Relaxed crystal structures

Hg3In (C222), relaxed in r2SCAN+rVV10:
{"group": "C222", "cell": {"a": 3.191, "b": 5.838, "c": 10.659}, "sites": [["Hg", "2a", 0, 0, 0], ["Hg", "4k", 0.25, 0.25, 0.7547], ["In", "2c", 0.5, 0, 0.5]]}

HgIn3 (P63/mmc), relaxed in r2SCAN+rVV10:
{"group": "P6_3/mmc", "cell": {"a": 6.455, "c": 5.611}, "sites": [["Hg", "2c", "1/3", "2/3", 0.25], ["In", "6h", 0.833, 0.666, 0.25]]}

BiHgO3 (R-3c), relaxed in r2SCAN+rVV10:
{"group": "R-3c", "cell": {"a": 5.835, "c": 14.893}, "sites": [["Bi", "6b", 0, 0, 0], ["Hg", "6a", 0, 0, 0.25], ["O", "18e", 0.3772, 0, 0.25]]}

SrHgIn3 (I4mm), relaxed in r2SCAN+rVV10:
{"group": "I4mm", "cell": {"a": 4.666, "c": 12.55}, "sites": [["Sr", "2a", 0, 0, 0], ["Hg", "2a", 0, 0, 0.3981], ["In", "2a", 0, 0, 0.6162], ["In", "4b", 0, 0.5, 0.2591]]}

NaHg2In2 (I4/mmm), relaxed in r2SCAN+rVV10:
{"group": "I4/mmm", "cell": {"a": 4.461, "c": 13.202}, "sites": [["Na", "2a", 0, 0, 0], ["Hg", "4e", 0, 0, 0.3966], ["In", "4d", 0, 0.5, 0.25]]}
